Relaxed point defects in MgZnSi2P4 (I-4)

Each is one defect in a periodic cell, named by the atoms that it adds and removes. Nearby atoms may have rearranged, and its site needn't be the most stable one. Unless it was free, the lattice is the bulk crystal's, which may come from another functional.

One P vacancy (Mg6P23Si12Zn6, charge +3), relaxed in r2SCAN+rVV10:
47
Lattice="2.7567 -8.2702 -5.2026 2.7567 8.2702 -5.2026 8.2702 -2.7567 5.2026" pbc="T T T"
Zn 5.434 -2.835 -7.845
P 6.924 -1.324 -6.629
P 4.194 1.175 -6.598
P 4.161 -4.276 -6.499
Si 5.307 -0.389 -5.547
Si 5.473 -5.507 -5.169
Mg 8.271 -2.822 -5.169
Mg 2.76 -2.717 -5.123
P 4.267 -6.862 -3.875
P 12.261 -4.225 -3.901
P 9.871 -1.41 -3.927
P 4.296 4.198 -3.946
P 6.737 -4.226 -3.838
P 4.388 -1.221 -3.776
Si 5.524 -8.249 -2.654
Zn 2.776 -5.515 -2.632
Si 5.553 -2.801 -2.599
Si 11.028 -2.841 -2.636
Zn 2.69 0.078 -2.632
Zn 8.245 -5.528 -2.522
Zn 8.61 -0.276 -2.369
Si 5.268 3.136 -2.311
P 1.446 -1.514 -1.368
P 9.589 1.562 -1.372
P 7.04 3.97 -1.419
P 9.611 -9.458 -1.331
P 6.882 -7.086 -1.271
P 4.069 -3.976 -1.334
P 9.603 -3.98 -1.311
P 6.932 -1.53 -1.34
P 4.07 1.576 -1.338
Si 8.298 -8.26 0.004
Mg 5.602 -5.407 -0.027
Si 2.786 -2.686 -0.025
Si 8.277 -2.738 0.009
Mg 5.537 0.043 -0.018
Mg 11.024 -0.035 -0.031
Si 8.243 2.7 0.036
P 4 -1.382 1.315
P 9.467 -1.372 1.327
P 9.482 -6.942 1.377
P 7.068 -4.046 1.375
P 7.01 1.435 1.383
Si 8.287 -5.493 2.596
Zn 5.552 -2.645 2.563
Si 8.259 0.029 2.62
Mg 8.259 -2.764 5.172

One P vacancy (Mg6P23Si12Zn6, charge -3), relaxed in r2SCAN+rVV10:
47
Lattice="2.7567 -8.2702 -5.2026 2.7567 8.2702 -5.2026 8.2702 -2.7567 5.2026" pbc="T T T"
Zn 5.502 -2.749 -7.852
Si 8.293 -0.038 -7.803
Zn 5.501 2.717 -7.751
P 6.838 -1.249 -6.618
P 4.184 -4.284 -6.534
P 4.248 1.094 -6.515
Si 5.569 -5.511 -5.238
Si 11.018 0.009 -5.183
Si 5.486 5.504 -5.227
Mg 8.237 -2.66 -5.144
Mg 2.865 -2.645 -5.133
Si 5.945 0.201 -5.095
Mg 7.714 2.221 -4.686
P 4.341 -6.849 -3.888
P 12.228 -4.202 -3.878
P 4.511 -1.208 -3.861
P 4.249 4.216 -3.895
P 6.737 -4.179 -3.836
P 9.85 -1.326 -3.834
Zn 8.069 0.062 -2.954
Si 5.694 2.827 -2.777
Si 11.053 -2.741 -2.616
Zn 2.848 0.038 -2.639
Si 10.991 2.751 -2.615
Zn 8.276 5.481 -2.606
Zn 8.205 -5.548 -2.505
Si 5.508 -2.774 -2.544
P 9.601 -9.465 -1.35
P 1.446 -1.514 -1.399
P 6.991 -1.535 -1.39
P 9.54 1.518 -1.378
P 4.185 1.631 -1.434
P 9.61 -3.984 -1.328
P 6.902 4.079 -1.251
P 6.803 -7.031 -1.193
P 4.123 -4.061 -1.219
Mg 5.531 0.019 -0.09
Mg 11.048 -0.046 -0.101
Si 8.212 -2.804 0.005
Mg 0.005 -0.003 0.003
Si 8.258 2.779 -0.029
P 9.527 -6.909 1.339
P 6.944 -4.219 1.271
P 4.009 -1.416 1.283
P 9.465 -1.44 1.327
P 7.027 1.439 1.342
Si 8.27 0.015 2.587

One P vacancy (Mg6P23Si12Zn6, charge +1), relaxed in r2SCAN+rVV10:
47
Lattice="2.7567 -8.2702 -5.2026 2.7567 8.2702 -5.2026 8.2702 -2.7567 5.2026" pbc="T T T"
Zn 5.482 -2.733 -7.789
P 6.859 -1.182 -6.57
P 4.192 -4.292 -6.545
P 4.213 1.22 -6.54
Si 5.537 -5.497 -5.221
Mg 2.817 -2.706 -5.165
Mg 8.247 -2.747 -5.241
Si 5.653 0.129 -5.162
Mg 7.945 2.524 -4.982
P 4.322 -6.84 -3.896
P 6.762 -4.19 -3.869
P 12.257 -4.196 -3.897
P 9.868 -1.394 -3.919
P 4.41 -1.254 -3.852
P 4.28 4.213 -3.915
Si 5.534 -8.256 -2.617
Zn 2.764 -5.508 -2.625
Si 5.534 -2.783 -2.608
Si 11.063 -2.797 -2.58
Zn 2.765 -0.002 -2.64
Si 5.455 2.873 -2.601
Zn 8.235 -5.519 -2.539
Zn 8.562 -0.261 -2.391
P 9.587 -9.464 -1.361
P 1.419 -1.521 -1.379
P 4.109 1.55 -1.406
P 9.578 1.555 -1.374
P 6.958 3.974 -1.386
P 6.855 -7.015 -1.252
P 4.097 -4.002 -1.309
P 9.609 -3.984 -1.319
P 6.933 -1.556 -1.331
Si 8.278 -8.24 -0.014
Si 8.24 -2.801 0.011
Si 2.758 -2.72 -0.041
Mg 5.511 0.019 -0.023
Mg 11.004 -0.028 -0.013
Si 8.238 2.74 0.012
P 9.499 -6.921 1.33
P 6.967 -4.17 1.293
P 3.982 -1.407 1.318
P 9.453 -1.449 1.34
P 7.019 1.431 1.357
Si 8.269 -5.506 2.565
Zn 5.535 -2.733 2.56
Si 8.264 0.009 2.592
Mg 8.271 -2.733 5.18

One P vacancy (Mg6P23Si12Zn6, charge -1), relaxed in r2SCAN+rVV10:
47
Lattice="2.7567 -8.2702 -5.2026 2.7567 8.2702 -5.2026 8.2702 -2.7567 5.2026" pbc="T T T"
Zn 5.51 -2.807 -7.891
P 6.821 -1.276 -6.679
P 4.186 -4.289 -6.554
P 4.204 1.187 -6.544
Si 5.567 -5.518 -5.263
Si 5.805 0.145 -5.266
Mg 2.846 -2.683 -5.156
Mg 8.187 -2.684 -5.178
Mg 2.78 2.728 -5.198
Mg 7.643 2.321 -4.832
P 4.337 -6.853 -3.914
P 6.737 -4.197 -3.854
P 12.25 -4.179 -3.865
P 9.841 -1.347 -3.873
P 4.462 -1.232 -3.896
P 4.323 4.183 -3.902
Si 5.759 2.824 -2.723
Si 5.53 -8.312 -2.635
Zn 2.757 -5.523 -2.626
Si 5.506 -2.782 -2.609
Si 11.044 -2.775 -2.581
Zn 2.857 0.043 -2.64
Zn 8.187 -5.542 -2.508
Zn 8.548 -0.194 -2.335
P 4.199 1.636 -1.45
P 9.584 -9.453 -1.359
P 1.446 -1.506 -1.41
P 4.105 -4.028 -1.287
P 9.591 -3.987 -1.314
P 6.925 -1.559 -1.321
P 9.587 1.603 -1.311
P 6.78 -7.028 -1.209
P 6.921 4.117 -1.244
Mg 5.496 0.055 -0.05
Si 8.253 -8.232 -0.014
Si 2.736 -2.751 -0.045
Si 8.208 -2.821 0.032
Si 8.207 2.828 0.02
P 9.494 -6.907 1.321
P 6.911 -4.217 1.263
P 9.447 -1.451 1.339
P 4.008 -1.421 1.281
P 7.016 1.448 1.359
Si 8.254 -5.485 2.557
Zn 5.525 -2.764 2.588
Si 8.264 0.016 2.59
Mg 8.273 -2.745 5.174

One P vacancy (Mg6P23Si12Zn6, charge +2, atomic moments summing to 0.4 μB), loosely relaxed in r2SCAN+rVV10:
47
Lattice="2.7567 -8.2702 -5.2026 2.7567 8.2702 -5.2026 8.2702 -2.7567 5.2026" pbc="T T T"
Zn 5.447 -2.792 -7.829
P 6.877 -1.273 -6.626
P 4.201 1.193 -6.575
P 4.178 -4.29 -6.529
Si 5.51 -0.115 -5.339
Si 5.504 -5.495 -5.189
Mg 8.244 -2.77 -5.204
Mg 2.787 -2.715 -5.16
Mg 8.164 2.697 -5.096
P 4.298 -6.851 -3.884
P 6.751 -4.203 -3.851
P 12.261 -4.203 -3.901
P 9.858 -1.396 -3.925
P 4.287 4.202 -3.941
P 4.377 -1.258 -3.815
Si 5.525 -8.261 -2.634
Zn 2.767 -5.516 -2.627
Si 5.537 -2.794 -2.603
Si 11.04 -2.814 -2.615
Zn 2.737 0.038 -2.626
Zn 8.239 -5.523 -2.536
Zn 8.568 -0.262 -2.387
Si 5.346 3.034 -2.424
P 1.435 -1.521 -1.37
P 4.089 1.564 -1.359
P 9.586 1.555 -1.376
P 7.008 3.993 -1.376
P 9.6 -9.455 -1.345
P 6.871 -7.053 -1.27
P 4.081 -3.994 -1.32
P 9.605 -3.98 -1.323
P 6.929 -1.55 -1.336
Si 8.285 -8.25 -0.004
Si 8.262 -2.769 0.007
Si 2.778 -2.702 -0.032
Mg 5.527 0.027 -0.018
Mg 11.014 -0.042 -0.025
Si 8.251 2.719 0.025
P 9.496 -6.933 1.348
P 7.022 -4.106 1.335
P 3.996 -1.397 1.32
P 9.465 -1.419 1.338
P 7.018 1.433 1.367
Si 8.283 -5.502 2.578
Zn 5.552 -2.688 2.566
Si 8.263 0.016 2.599
Mg 8.269 -2.745 5.173

One P vacancy (Mg6P23Si12Zn6, charge -2, atomic moments summing to 0.4 μB), loosely relaxed in r2SCAN+rVV10:
47
Lattice="2.7567 -8.2702 -5.2026 2.7567 8.2702 -5.2026 8.2702 -2.7567 5.2026" pbc="T T T"
Zn 5.503 -2.789 -7.874
Si 8.287 -0.041 -7.823
Zn 5.513 2.743 -7.771
P 6.835 -1.28 -6.651
P 4.182 -4.292 -6.544
P 4.227 1.146 -6.52
Si 5.565 -5.52 -5.249
Si 5.85 0.146 -5.197
Mg 2.844 -2.675 -5.149
Mg 8.222 -2.669 -5.139
Mg 7.692 2.211 -4.71
P 4.33 -6.846 -3.895
P 12.247 -4.189 -3.872
P 4.473 -1.239 -3.879
P 4.28 4.197 -3.902
P 6.732 -4.191 -3.844
P 9.856 -1.329 -3.835
Zn 8.282 0.025 -2.699
Si 5.725 2.836 -2.746
Si 5.506 -2.784 -2.566
Si 11.055 -2.763 -2.593
Zn 2.854 0.042 -2.641
Zn 8.197 -5.548 -2.513
P 9.594 -9.459 -1.356
P 1.453 -1.516 -1.409
P 6.968 -1.527 -1.383
P 4.193 1.635 -1.444
P 9.6 -3.983 -1.321
P 9.568 1.567 -1.338
P 6.797 -7.035 -1.207
P 4.13 -4.056 -1.226
P 6.912 4.106 -1.244
Mg 5.516 0.035 -0.076
Mg 11.037 -0.035 -0.051
Si 8.259 -8.248 0.006
Si 2.735 -2.763 -0.03
Si 8.207 -2.798 0.004
Mg 0.01 0.002 -0.021
Si 8.234 2.81 -0.004
P 9.51 -6.909 1.337
P 6.927 -4.215 1.254
P 4.012 -1.417 1.282
P 9.455 -1.447 1.329
P 7.023 1.444 1.347
Si 8.241 -5.494 2.568
Zn 5.526 -2.776 2.588
Si 8.267 0.014 2.584

One Mg vacancy (Mg5P24Si12Zn6, charge -2), loosely relaxed in r2SCAN+rVV10:
47
Lattice="2.7567 -8.2702 -5.2026 2.7567 8.2702 -5.2026 8.2702 -2.7567 5.2026" pbc="T T T"
Zn 5.473 -2.694 -7.886
P 4.195 -4.293 -6.574
P 6.842 -1.21 -6.555
P 4.168 1.206 -6.555
Si 5.466 -5.552 -5.194
Mg 8.263 -2.765 -5.222
Si 5.495 -0.009 -5.216
P 4.197 -6.991 -4.045
P 12.345 -4.049 -4.021
P 6.712 -4.198 -3.874
P 9.81 -1.338 -3.88
P 6.722 1.325 -3.871
P 4.308 4.18 -3.873
P 4.276 -1.331 -3.849
Si 5.476 -8.241 -2.676
Zn 2.796 -5.598 -2.699
Si 11.061 -2.798 -2.671
Zn 8.271 -5.522 -2.605
Si 5.506 -2.771 -2.611
Zn 8.284 -0.003 -2.608
Si 5.513 2.756 -2.602
Zn 2.682 -0.041 -2.521
P 6.933 -7.077 -1.363
P 4.075 -3.993 -1.368
P 9.617 -3.974 -1.354
P 6.94 -1.555 -1.34
P 4.088 1.539 -1.336
P 9.6 1.546 -1.339
P 6.954 3.958 -1.336
P 9.733 -9.573 -1.186
P 1.308 -1.459 -1.181
Si 8.3 -8.302 -0.04
Mg 5.526 -5.518 -0.01
Mg 11.024 -5.54 -0.003
Si 8.281 -2.77 0.004
Si 2.737 -2.738 -0.035
Mg 5.511 -0.004 0.017
Mg 11.023 -0.006 0.001
Si 8.312 2.788 0.037
P 9.475 -6.945 1.348
P 7.065 -4.1 1.347
P 9.48 -1.424 1.349
P 7.072 1.422 1.342
P 3.982 -1.45 1.36
Si 8.317 -5.489 2.651
Zn 5.586 -2.711 2.68
Si 8.231 -0.034 2.651

One Mg vacancy (Mg5P24Si12Zn6, charge -1, atomic moments summing to 0.5 μB), loosely relaxed in r2SCAN+rVV10:
47
Lattice="2.7567 -8.2702 -5.2026 2.7567 8.2702 -5.2026 8.2702 -2.7567 5.2026" pbc="T T T"
Zn 5.5 -2.69 -7.894
P 4.211 -4.269 -6.574
P 6.834 -1.208 -6.558
P 4.166 1.205 -6.557
Si 5.491 -5.527 -5.204
Mg 8.258 -2.77 -5.232
Si 5.49 -0.006 -5.212
Si 11.021 -0.009 -5.207
Mg 2.757 2.748 -5.201
P 4.191 -6.942 -4.052
P 12.332 -4.06 -4.034
P 6.719 -4.194 -3.861
P 9.785 -1.337 -3.877
P 6.725 1.325 -3.878
P 4.309 4.173 -3.872
P 4.271 -1.329 -3.846
Si 5.466 -8.261 -2.687
Zn 2.771 -5.584 -2.674
Si 11.054 -2.777 -2.676
Zn 8.278 -5.517 -2.606
Si 5.503 -2.764 -2.611
Zn 8.265 -0.002 -2.605
Si 5.512 2.742 -2.608
Zn 8.331 5.502 -2.552
Zn 2.693 -0.037 -2.517
Si 11.069 2.783 -2.532
P 6.936 -7.078 -1.388
P 4.078 -3.995 -1.369
P 9.624 -3.974 -1.363
P 6.938 -1.557 -1.337
P 4.091 1.538 -1.331
P 9.6 1.531 -1.341
P 6.947 3.941 -1.335
P 9.677 -9.556 -1.203
P 1.32 -1.457 -1.162
Mg 5.53 -5.522 -0.011
Mg 11.025 -5.53 -0.002
Si 2.746 -2.755 -0.023
Si 8.291 -2.763 -0.002
Mg 5.519 -0.003 0.016
Si 8.309 2.761 0.024
P 7.085 -4.106 1.34
P 9.475 -6.934 1.352
P 3.99 -1.453 1.357
P 9.497 -1.434 1.357
P 7.075 1.408 1.365
Si 8.279 -0.034 2.658

One Zn vacancy (Mg6P24Si12Zn5, charge -2), loosely relaxed in r2SCAN+rVV10:
47
Lattice="2.7567 -8.2702 -5.2026 2.7567 8.2702 -5.2026 8.2702 -2.7567 5.2026" pbc="T T T"
Mg 5.542 0.073 -10.287
Zn 5.53 -2.775 -7.815
P 4.268 1.218 -6.67
P 6.863 -1.224 -6.556
P 4.203 -4.306 -6.512
Si 5.479 0.002 -5.258
Mg 2.825 2.715 -5.319
Si 5.522 -5.558 -5.156
Mg 8.274 -2.758 -5.206
Mg 2.727 -2.843 -5.08
Si 11.04 0.049 -5.14
P 6.747 -4.172 -3.853
P 12.229 -4.197 -3.854
P 9.822 -1.365 -3.861
P 4.315 -1.331 -3.869
P 6.738 1.327 -3.905
P 4.308 4.179 -3.917
P 4.295 -6.759 -3.748
Si 5.51 -8.254 -2.649
Zn 8.252 -5.521 -2.565
Si 5.501 -2.762 -2.574
Zn 2.757 -0.006 -2.604
Zn 8.284 0.002 -2.633
Si 5.521 2.753 -2.648
Si 11.042 -2.774 -2.545
P 3.996 -3.976 -1.48
P 4.106 1.552 -1.352
P 9.61 -9.466 -1.303
P 6.926 -7.076 -1.318
P 9.614 -4.016 -1.287
P 1.376 -1.497 -1.319
P 6.966 -1.535 -1.349
P 9.591 1.551 -1.344
P 6.936 3.961 -1.349
Mg 5.44 -5.457 -0.111
Si 2.789 -2.752 -0.068
Si 8.271 -2.759 0.005
Mg 5.518 -0.009 -0.009
Si 8.261 2.747 0.003
P 7.007 -4.07 1.318
P 3.978 -1.434 1.329
P 9.507 -1.402 1.318
P 7.048 1.417 1.354
P 9.484 -7.004 1.494
Si 8.252 -5.503 2.564
Zn 5.517 -2.726 2.615
Si 8.287 0.002 2.617

One Zn vacancy (Mg6P24Si12Zn5, charge -1, atomic moments summing to 0.5 μB), relaxed in r2SCAN+rVV10:
47
Lattice="2.7567 -8.2702 -5.2026 2.7567 8.2702 -5.2026 8.2702 -2.7567 5.2026" pbc="T T T"
Mg 5.546 0.076 -10.263
Zn 5.526 -2.774 -7.816
P 4.213 1.231 -6.665
P 6.862 -1.221 -6.566
P 4.212 -4.316 -6.523
Si 5.501 0.027 -5.282
Mg 2.801 2.728 -5.282
Si 5.529 -5.554 -5.162
Mg 8.266 -2.761 -5.22
Mg 2.776 -2.829 -5.115
Si 11.048 0 -5.131
P 6.754 -4.175 -3.854
P 12.23 -4.201 -3.856
P 9.805 -1.377 -3.853
P 4.317 -1.306 -3.893
P 6.735 1.334 -3.904
P 4.305 4.183 -3.908
P 4.32 -6.753 -3.721
Si 5.532 -8.271 -2.64
Zn 8.251 -5.529 -2.568
Si 11.024 -2.797 -2.56
Si 5.516 -2.745 -2.604
Zn 2.762 0.001 -2.612
Zn 8.278 0.002 -2.635
Si 5.514 2.754 -2.642
Si 10.99 2.786 -2.589
Zn 8.278 5.521 -2.581
P 3.991 -3.947 -1.485
P 4.104 1.546 -1.352
P 9.624 -9.484 -1.303
P 6.944 -7.084 -1.306
P 9.605 -4.028 -1.284
P 1.382 -1.477 -1.314
P 6.96 -1.537 -1.349
P 9.581 1.541 -1.334
P 6.934 3.958 -1.349
Mg 5.435 -5.483 -0.124
Si 8.272 -2.763 0.002
Si 2.768 -2.735 -0.049
Mg 5.523 -0.003 -0.01
Si 8.253 2.746 0.008
P 7.007 -4.09 1.297
P 3.996 -1.44 1.329
P 9.498 -1.415 1.323
P 7.045 1.416 1.36
P 9.485 -6.954 1.471
Si 8.287 -0.002 2.614

One Si vacancy (Mg6P24Si11Zn6, charge -4), relaxed in r2SCAN+rVV10:
47
Lattice="2.7567 -8.2702 -5.2026 2.7567 8.2702 -5.2026 8.2702 -2.7567 5.2026" pbc="T T T"
Zn 5.626 -2.837 -7.909
Si 8.269 -0.027 -7.796
Zn 5.474 2.756 -7.701
P 6.888 -1.299 -6.556
P 4.175 -4.291 -6.543
P 4.2 1.163 -6.443
Mg 8.365 -2.911 -5.305
Si 5.476 -5.646 -5.246
Mg 13.774 -2.76 -5.193
Si 11.01 -0.005 -5.212
Si 5.4 5.548 -5.174
Si 5.67 -0.035 -5.145
Mg 8.123 2.688 -5.064
Mg 2.886 2.849 -5.101
P 6.676 -4.211 -3.913
P 4.313 -1.353 -3.876
P 9.83 -1.38 -3.873
P 4.231 -6.845 -3.778
P 12.293 -4.204 -3.796
P 4.465 4.17 -3.81
P 6.62 1.301 -3.738
Zn 8.251 -5.523 -2.667
Zn 8.245 0.019 -2.7
Si 5.497 -2.792 -2.607
Si 11.079 -2.763 -2.582
Zn 2.802 0.098 -2.558
Si 11.001 2.761 -2.577
Zn 8.199 5.48 -2.52
P 9.608 -9.464 -1.356
P 9.588 -3.973 -1.354
P 1.421 -1.473 -1.417
P 4.067 1.688 -1.442
P 6.954 3.843 -1.449
P 6.913 -7.015 -1.316
P 4.062 -3.94 -1.287
P 6.919 -1.543 -1.347
P 9.624 1.508 -1.314
Mg 5.432 0.136 -0.148
Si 8.289 2.873 -0.059
Mg 11.022 -5.518 -0.001
Si 8.243 -2.751 -0.013
P 7.042 -4.096 1.329
P 3.996 -1.37 1.293
P 9.466 -1.385 1.293
P 7.076 1.449 1.27
P 9.467 -6.943 1.356
Si 8.267 0.041 2.575

One Si vacancy (Mg6P24Si11Zn6, charge -3, atomic moments summing to 0.5 μB), loosely relaxed in r2SCAN+rVV10:
47
Lattice="2.7567 -8.2702 -5.2026 2.7567 8.2702 -5.2026 8.2702 -2.7567 5.2026" pbc="T T T"
Mg 5.507 0.001 -10.385
Zn 5.591 -2.829 -7.837
Si 8.266 -0.024 -7.791
Zn 5.484 2.758 -7.715
P 4.17 -4.292 -6.526
P 6.898 -1.299 -6.532
P 4.205 1.157 -6.476
Mg 8.371 -2.92 -5.29
Si 5.481 -5.639 -5.235
Si 5.64 -0.031 -5.164
Si 11.014 -0.005 -5.205
Si 5.473 5.548 -5.185
Mg 8.179 2.712 -5.107
Mg 2.819 2.755 -5.148
P 6.68 -4.209 -3.908
P 9.819 -1.376 -3.872
P 4.31 -1.34 -3.868
P 4.359 4.171 -3.892
P 4.241 -6.847 -3.781
P 12.294 -4.208 -3.802
P 6.649 1.336 -3.804
Zn 8.254 -5.521 -2.664
Zn 8.237 0.02 -2.671
Si 5.511 -2.775 -2.615
Si 11.066 -2.768 -2.589
Si 11.006 2.751 -2.581
Zn 2.796 0.081 -2.53
Zn 8.226 5.497 -2.501
P 4.06 1.71 -1.462
P 6.962 3.855 -1.466
P 9.586 -3.974 -1.355
P 1.417 -1.504 -1.377
P 9.617 -9.461 -1.342
P 6.929 -7.028 -1.328
P 4.086 -3.949 -1.306
P 6.921 -1.531 -1.34
P 9.61 1.517 -1.313
Mg 5.431 0.149 -0.154
Si 8.275 2.87 -0.052
Mg 11.018 -5.507 0.008
Si 8.246 -2.755 -0.01
P 7.048 -4.087 1.342
P 4.011 -1.369 1.309
P 9.453 -1.413 1.329
P 7.072 1.448 1.273
P 9.474 -6.945 1.358
Si 8.262 0.044 2.584

One interstitial P atom (Mg6P25Si12Zn6, charge +1), relaxed in r2SCAN+rVV10:
49
Lattice="2.7567 -8.2702 -5.2026 2.7567 8.2702 -5.2026 8.2702 -2.7567 5.2026" pbc="T T T"
Mg 5.493 -0.126 -10.303
P 4.491 -3.442 -8.179
Zn 5.489 2.769 -7.808
Zn 6.542 -2.712 -7.735
P 4.137 1.296 -6.474
P 3.714 -4.426 -6.41
P 7.086 -0.994 -6.449
Si 5.442 -5.483 -5.284
Mg 8.348 -2.745 -5.178
Si 5.499 0.046 -5.222
Si 10.99 -0.005 -5.193
P 4.624 4.074 -4.072
P 6.707 -4.154 -3.997
P 4.278 -6.83 -3.904
P 4.287 -1.31 -3.935
P 6.803 1.256 -3.87
P 9.798 -1.318 -3.817
P 12.049 -4.258 -3.745
Si 5.63 -8.152 -2.67
Zn 8.257 -5.457 -2.686
Si 5.531 -2.739 -2.716
Zn 2.674 -0.025 -2.664
Si 5.601 2.681 -2.664
Zn 8.273 -0.04 -2.556
Si 10.966 2.741 -2.602
Zn 8.168 5.434 -2.626
Si 10.959 -2.682 -2.483
P 4.161 -3.961 -1.465
P 3.97 1.617 -1.501
P 7.023 -6.984 -1.375
P 9.49 -3.922 -1.351
P 1.41 -1.567 -1.35
P 6.867 -1.529 -1.369
P 9.564 1.541 -1.327
P 6.877 3.921 -1.347
P 9.446 -9.676 -1.248
Mg 5.397 0.066 -0.155
Si 2.909 -2.715 -0.136
Mg 5.496 -5.525 -0.046
Si 8.149 -2.747 -0.002
Si 8.159 2.681 -0.007
Mg 10.839 -5.386 0.097
Mg 10.925 0.121 0.17
P 6.989 -4.112 1.341
P 4.026 -1.388 1.297
P 9.37 -1.442 1.337
P 6.917 1.358 1.316
P 9.434 -6.953 1.371
Si 7.995 -0.195 2.609

One interstitial P atom (Mg6P25Si12Zn6, charge +3), loosely relaxed in r2SCAN+rVV10:
49
Lattice="2.7567 -8.2702 -5.2026 2.7567 8.2702 -5.2026 8.2702 -2.7567 5.2026" pbc="T T T"
Zn 5.469 -2.828 -7.793
Si 8.225 -0.047 -7.814
Zn 5.482 2.7 -7.815
P 6.818 -1.261 -6.556
P 4.137 -4.325 -6.516
P 4.141 1.218 -6.549
Si 5.551 0.031 -5.291
Si 5.45 -5.542 -5.176
Mg 2.782 -2.728 -5.173
Si 11.028 -0.031 -5.155
Si 5.445 5.503 -5.154
Mg 8.16 -2.761 -5.096
Mg 13.724 -2.772 -5.144
P 4.296 -1.182 -3.884
P 4.182 4.122 -3.925
P 4.265 -6.881 -3.834
P 6.615 -4.208 -3.763
P 12.212 -4.246 -3.842
P 9.828 -1.404 -3.832
P 8.857 1.804 -3.828
P 6.72 1.289 -3.704
Zn 8.33 -5.59 -2.651
Si 5.339 -2.711 -2.652
Si 11.025 -2.829 -2.582
Zn 2.713 0.039 -2.596
Zn 8.167 -0.404 -2.543
Si 5.409 2.82 -2.547
Zn 8.156 5.522 -2.517
P 9.386 1.644 -1.526
P 3.945 -3.946 -1.37
P 9.563 -9.525 -1.31
P 6.949 -7.141 -1.343
P 9.559 -4.028 -1.329
P 1.427 -1.493 -1.287
P 4.034 1.535 -1.321
P 6.812 4.02 -1.281
P 6.771 -1.664 -1.242
Mg 6.156 -4.853 -0.98
Mg 10.85 -0.061 -0.094
Si 8.22 -2.833 -0.004
Mg 5.41 -0.011 0.033
Si 8.147 2.796 0.027
P 9.509 -6.953 1.345
P 7.024 1.357 1.307
P 3.929 -1.467 1.365
P 9.373 -1.49 1.368
P 6.977 -4.169 1.467
Si 8.212 -0.023 2.642
Si 8.398 -5.53 2.664

One interstitial P atom (Mg6P25Si12Zn6, charge -1), relaxed in r2SCAN+rVV10:
49
Lattice="2.7567 -8.2702 -5.2026 2.7567 8.2702 -5.2026 8.2702 -2.7567 5.2026" pbc="T T T"
Zn 5.478 -2.763 -7.882
Si 8.286 -0.049 -7.829
P 4.254 -4.371 -6.604
P 6.827 -1.211 -6.565
P 4.183 1.398 -6.386
Si 5.497 -5.586 -5.201
Mg 8.233 -2.756 -5.215
Si 5.534 0.038 -5.23
Mg 8.307 2.742 -5.169
Mg 2.771 2.879 -4.978
P 4.256 -6.994 -3.942
P 6.703 -4.209 -3.869
P 4.305 -1.319 -3.938
P 9.778 -1.296 -3.897
P 6.733 1.357 -3.851
P 4.446 4.221 -3.774
P 9.674 -6.867 -3.647
P 12.023 -3.958 -3.432
Zn 2.783 -5.562 -2.682
Zn 2.791 0.019 -2.671
Zn 8.187 -0.035 -2.689
Si 5.495 -2.752 -2.638
Zn 8.163 -5.47 -2.472
Si 5.579 2.753 -2.533
Zn 8.291 5.425 -2.502
Si 10.894 -2.476 -2.362
P 10.01 1.182 -1.798
P 4.141 -4.032 -1.38
P 1.576 -1.59 -1.441
P 9.642 -9.607 -1.263
P 6.91 -7.113 -1.3
P 9.496 -3.845 -1.263
P 6.888 -1.515 -1.341
P 4.105 1.519 -1.349
P 6.943 3.934 -1.212
Mg 11.157 -5.405 -0.297
P 10.034 2.524 -0.148
Si 8.316 -8.31 -0.023
Si 2.854 -2.79 -0.028
Mg 5.511 0.025 0.036
Mg 10.914 5.125 0.003
Si 8.16 -2.722 0.071
Si 8.047 2.967 0.48
P 9.739 -6.948 1.047
P 9.427 -1.39 1.34
P 7.079 -4.14 1.397
P 4.051 -1.477 1.37
Si 8.526 -5.618 2.371
Si 8.239 -0.05 2.677

One interstitial P atom (Mg6P25Si12Zn6, charge -3), relaxed in r2SCAN+rVV10:
49
Lattice="2.7567 -8.2702 -5.2026 2.7567 8.2702 -5.2026 8.2702 -2.7567 5.2026" pbc="T T T"
Zn 5.519 -2.784 -7.848
Si 8.258 -0.037 -7.815
P 4.265 -4.375 -6.605
P 4.159 1.235 -6.574
P 6.841 -1.249 -6.549
Si 5.531 -5.59 -5.239
Mg 8.308 -2.803 -5.205
Si 5.491 0 -5.238
Si 5.54 5.439 -5.184
Mg 8.282 2.84 -5.068
P 4.238 -1.401 -3.995
P 4.273 -6.906 -3.904
P 12.22 -4.253 -3.915
P 6.656 -4.167 -3.901
P 9.858 -1.311 -3.911
P 6.697 1.333 -3.88
P 4.297 4.108 -3.864
P 9.569 -6.437 -3.257
Zn 2.74 -5.507 -2.66
Si 5.451 -2.761 -2.683
Si 11.036 -2.768 -2.662
Zn 8.34 0.071 -2.607
Si 5.506 2.71 -2.555
Zn 8.321 5.415 -2.58
Zn 3.036 -0.178 -2.423
Zn 7.934 -5.228 -2.284
P 9.786 1.733 -1.548
P 9.623 -9.47 -1.416
P 4.102 -4.02 -1.359
P 6.835 -1.485 -1.42
P 9.521 -3.736 -1.318
P 1.525 -1.594 -1.329
P 6.975 3.863 -1.304
P 6.8 -7.062 -1.237
P 4.25 1.443 -1.186
Mg 10.984 -5.503 -0.376
Si 8.299 -8.257 -0.079
Mg 10.904 -0.029 0.003
Si 8.4 -2.389 0.054
Si 8.14 2.503 0.143
P 8.396 0.232 0.227
Mg 5.784 0.123 0.324
P 9.605 -6.894 1.148
P 7.201 -3.945 1.223
P 4.02 -1.457 1.353
P 9.755 -1.638 1.707
Si 8.429 -5.424 2.399
Si 8.291 0.044 2.459
Mg 8.243 -2.824 5.095
